Relaxed structures: Fddd Ag2SO4(001) on P4/nmm AgLaOS(001)

3 cells of Ag2SO4(001) on 5 of AgLaOS(001), with [110] along [110]; the film is strained by −1.8% and −5.0% in the plane and +4.0% along its normal. The learned potential PET-MAD placed the film on the substrate, for up to three pairs of terminations. DFT then relaxed up to 6 Å on each side of the interface, with the rest of the substrate held and the rest of the film rigid, and the same atoms of each slab alone.

The interface (56 Ag, 20 La, 92 O and 38 S atoms), relaxed in r2SCAN+rVV10:
206
Lattice="4.0521 4.0521 0 -12.1564 8.1043 0 0 0 50.4" pbc="T T F"
Ag -4.05 4.048 6.615
Ag 0.002 4.048 6.615
Ag -8.102 8.1 6.615
Ag -4.05 8.1 6.615
Ag -8.102 12.152 6.615
S -0.01 2.021 7.819
S -8.114 6.073 7.819
S -4.062 6.073 7.819
S -0.01 6.073 7.819
S -8.114 10.125 7.819
La -2.028 4.052 9.468
La 2.024 4.052 9.468
La -10.132 8.104 9.468
La -6.08 8.104 9.468
La -2.028 8.104 9.468
O -2.027 2.026 10.684
O 2.026 2.026 10.684
O -4.053 4.051 10.658
O -0.001 4.051 10.658
O 4.051 4.051 10.658
O -6.079 6.078 10.684
O -2.027 6.078 10.684
O -8.105 8.103 10.658
O -4.053 8.103 10.658
O -6.079 10.13 10.684
La 0 2.026 11.914
La -8.104 6.078 11.914
La -4.052 6.078 11.914
La 0 6.078 11.914
La -8.104 10.13 11.914
S -6.078 4.052 13.449
S -2.026 4.052 13.449
S 2.026 4.052 13.449
S -10.13 8.104 13.449
S -6.078 8.104 13.449
Ag 0 0 15.187
Ag -2.026 2.026 15.187
Ag 2.026 2.026 15.187
Ag -4.052 4.052 15.187
Ag 0 4.052 15.187
Ag -6.078 6.078 15.187
Ag -2.026 6.078 15.187
Ag -8.104 8.104 15.187
Ag -4.052 8.104 15.187
Ag -6.078 10.13 15.187
S 0 2.026 16.925
S -8.104 6.078 16.925
S -4.052 6.078 16.925
S 0 6.078 16.925
S -8.104 10.13 16.925
La -6.078 4.052 18.46
La -2.026 4.052 18.46
La 2.026 4.052 18.46
La -10.13 8.104 18.46
La -6.078 8.104 18.46
O -2.013 2.008 19.635
O 0.012 4.034 19.614
O -4.072 4.066 19.644
O -6.08 6.071 19.736
O -2.037 6.102 19.684
O -8.112 8.105 19.705
O -4.038 8.115 19.714
O -10.122 10.114 19.749
O -6.077 10.142 19.721
O -8.092 12.143 19.73
La -0.033 2.053 20.935
La -4.028 6.04 20.932
La -8.106 6.083 20.945
La 0.014 6.063 20.863
La -8.108 10.134 20.94
S -2.032 3.968 22.211
S -5.995 8.072 22.372
S 1.863 4.202 22.53
S -10.102 8.041 22.844
S -5.679 4.042 22.9
Ag 1.835 2.178 23.748
Ag -1.548 5.763 23.691
Ag -2.589 2.145 23.871
Ag -6.264 9.838 23.933
Ag -5.866 6.279 23.955
Ag -4.709 3.835 25.163
Ag -9.746 8.031 25.428
O -8.268 10.039 25.391
O -7.816 6.468 25.499
O -1.332 3.159 25.578
O 3.189 4.243 25.807
O -2.358 5.368 25.83
O -3.12 8.197 25.847
Ag 0.579 2.045 26.373
Ag 1.001 5.003 26.39
Ag -6.629 8.411 26.384
S -2.003 4.104 26.53
S -7.549 5.398 26.529
Ag -4.427 6.405 26.466
S -8.498 11.09 26.45
O -3.281 3.477 27.002
O -7.218 11.334 27.15
O -4.709 9.251 27.345
O -6.432 5.876 27.394
O -9.537 10.572 27.373
O -1.066 4.379 27.624
O 1.724 5.098 28.719
O -0.046 1.79 28.752
O -3.801 6.35 28.809
O -1.555 7.197 28.789
O -9.143 7.859 28.809
O -6.874 8.586 28.81
S -1.206 1.446 29.609
Ag -3.59 3.672 29.651
S -2.654 6.762 29.668
S -8.015 8.212 29.684
Ag -7.062 11.245 29.673
Ag 1.887 2.425 29.772
Ag -0.206 4.592 29.846
Ag -5.791 5.764 29.792
Ag -4.884 9.193 29.77
O -1.611 2.608 30.447
O 3.199 4.369 30.517
O -2.255 5.606 30.524
O -7.639 7.066 30.566
O -3.068 7.88 30.57
O -8.356 9.367 30.572
O 1.295 2.358 32.136
O -4.108 3.709 32.136
O 0.249 4.526 32.135
O -5.154 5.877 32.135
O -10.557 7.228 32.135
O -5.459 9.112 32.136
Ag -0.144 0.399 32.974
Ag -2.367 2.434 32.977
S 0.772 3.443 33.007
S -4.631 4.793 33.007
Ag -1.495 5.801 32.974
Ag -6.898 7.152 32.974
Ag -3.717 7.837 32.977
Ag -9.12 9.188 32.977
S -5.982 10.196 33.007
O -0.297 2.902 33.877
O 1.84 3.984 33.879
O -5.699 4.253 33.877
O -3.563 5.334 33.879
O -8.966 6.685 33.879
O -7.05 9.656 33.877
O -2.891 2.634 35.386
O -0.971 5.598 35.386
O -6.373 6.949 35.386
O -4.242 8.037 35.386
O -11.776 8.3 35.386
O -9.645 9.387 35.386
Ag -0.822 3.101 36.29
Ag 2.364 3.781 36.291
Ag -6.225 4.452 36.29
Ag -3.038 5.132 36.291
S 0.095 6.142 36.258
Ag -8.441 6.483 36.291
S -5.308 7.493 36.258
S -10.71 8.843 36.258
Ag -7.576 9.854 36.29
O 0.92 1.822 37.129
O -4.483 3.173 37.129
O 0.623 5.059 37.128
O -4.78 6.409 37.128
O -10.183 7.76 37.128
O -5.834 8.576 37.129
O -1.406 3.034 38.695
O 2.95 3.851 38.694
O -2.452 5.202 38.694
O -7.855 6.553 38.694
O -2.757 8.437 38.695
O -8.16 9.787 38.695
Ag 0.325 1.774 39.581
S -1.93 4.118 39.569
Ag 1.216 5.112 39.574
S -7.333 5.469 39.569
Ag -4.187 6.463 39.574
Ag -1.025 7.177 39.581
Ag -9.59 7.813 39.574
Ag -6.428 8.527 39.581
S -8.683 10.871 39.569
O -3.004 3.588 40.441
O -0.855 4.646 40.441
O -6.258 5.997 40.441
O -4.355 8.991 40.441
O -9.758 10.341 40.441
O -7.609 11.399 40.441
O -0.11 1.813 42.049
O 1.667 5.047 42.045
O -3.736 6.398 42.045
O -1.46 7.216 42.049
O -9.139 7.749 42.045
O -6.863 8.567 42.049
S -1.247 1.397 42.924
Ag 1.911 2.375 42.921
Ag -3.492 3.725 42.921
Ag -0.345 4.457 42.914
Ag -5.748 5.808 42.914
S -2.598 6.8 42.924
S -8.001 8.15 42.924
Ag -4.843 9.128 42.921
Ag -7.099 11.211 42.914
O -1.643 2.546 43.776
O 3.204 4.288 43.759
O -2.199 5.639 43.759
O -7.602 6.99 43.759
O -2.994 7.949 43.776
O -8.397 9.3 43.776

The strained slab of Fddd Ag2SO4(001) alone (36 Ag, 72 O and 18 S atoms), relaxed in r2SCAN+rVV10:
126
Lattice="4.0521 4.0521 0 -12.1564 8.1043 0 0 0 32" pbc="T T F"
O -1.69 3.002 6.89
O 3.26 4.051 6.916
O -2.14 5.403 6.917
O -7.543 6.756 6.919
O -3.039 8.407 6.889
O -8.443 9.754 6.892
Ag 0.351 1.865 7.739
S -1.91 4.194 7.747
Ag 1.225 5.192 7.738
S -7.311 5.546 7.748
Ag -4.176 6.545 7.739
Ag -0.998 7.27 7.739
Ag -9.582 7.891 7.738
Ag -6.399 8.623 7.739
S -8.665 10.947 7.748
O 2.304 2.618 8.627
O -3.098 3.971 8.627
O -0.711 4.396 8.617
O -6.113 5.749 8.618
O -4.445 9.371 8.629
O -7.468 11.152 8.619
O -0.061 1.744 10.193
O 1.663 5.223 10.196
O -3.738 6.574 10.195
O -1.41 7.147 10.193
O -9.142 7.925 10.195
O -6.814 8.498 10.192
S -1.222 1.45 11.067
Ag 1.919 2.417 11.094
Ag -3.482 3.769 11.094
Ag -0.307 4.519 11.089
Ag -5.709 5.871 11.09
S -2.571 6.854 11.067
S -7.975 8.203 11.066
Ag -4.834 9.171 11.095
Ag -7.06 11.274 11.09
O -1.517 2.614 11.95
O 3.131 4.325 11.931
O -2.27 5.677 11.931
O -7.673 7.027 11.931
O -2.867 8.018 11.949
O -8.27 9.368 11.949
O 1.331 2.375 13.51
O -4.072 3.726 13.51
O 0.285 4.543 13.51
O -5.118 5.894 13.51
O -10.521 7.245 13.51
O -5.422 9.129 13.51
Ag -0.108 0.415 14.349
Ag -1.459 5.818 14.349
Ag -6.862 7.169 14.349
Ag -2.33 2.451 14.351
S 0.808 3.46 14.381
S -4.595 4.81 14.381
Ag -3.681 7.854 14.351
Ag -9.084 9.205 14.351
S -5.946 10.213 14.381
O -0.26 2.919 15.252
O 1.876 4 15.254
O -5.663 4.27 15.252
O -3.527 5.351 15.254
O -8.93 6.702 15.254
O -7.014 9.672 15.252
O -2.855 2.651 16.76
O -0.934 5.615 16.761
O -6.337 6.966 16.761
O -4.206 8.053 16.76
O -11.74 8.316 16.761
O -9.609 9.404 16.76
S 0.132 6.159 17.633
S -5.271 7.51 17.633
S -10.674 8.86 17.633
Ag -0.786 3.118 17.664
Ag 2.401 3.798 17.666
Ag -6.189 4.468 17.664
Ag -3.002 5.149 17.666
Ag -8.405 6.5 17.666
Ag -7.54 9.871 17.664
O 0.956 1.839 18.503
O -4.447 3.19 18.503
O 0.659 5.076 18.503
O -4.744 6.426 18.503
O -10.146 7.777 18.503
O -5.798 8.593 18.503
O -1.37 3.051 20.069
O 2.987 3.868 20.069
O -2.416 5.219 20.069
O -7.819 6.569 20.069
O -2.721 8.453 20.069
O -8.124 9.804 20.069
S -1.894 4.135 20.943
Ag 1.252 5.129 20.948
S -7.296 5.486 20.943
Ag -4.151 6.48 20.948
Ag -9.554 7.83 20.948
S -8.647 10.888 20.943
Ag 0.362 1.791 20.955
Ag -0.989 7.194 20.955
Ag -6.392 8.544 20.955
O -2.968 3.605 21.815
O -0.819 4.663 21.816
O -6.222 6.014 21.816
O -4.318 9.008 21.815
O -9.721 10.358 21.815
O -7.572 11.416 21.816
O -0.074 1.83 23.424
O 1.703 5.064 23.419
O -3.7 6.415 23.419
O -1.424 7.233 23.424
O -9.103 7.766 23.419
O -6.827 8.584 23.424
S -1.211 1.414 24.299
Ag 1.947 2.392 24.296
Ag -3.456 3.742 24.296
Ag -0.309 4.474 24.288
Ag -5.712 5.825 24.288
S -2.562 6.817 24.299
S -7.965 8.167 24.299
Ag -4.807 9.145 24.296
Ag -7.063 11.228 24.288
O 3.24 4.305 25.133
O -2.163 5.656 25.133
O -7.566 7.007 25.133
O -1.607 2.563 25.151
O -2.958 7.966 25.151
O -8.361 9.316 25.151
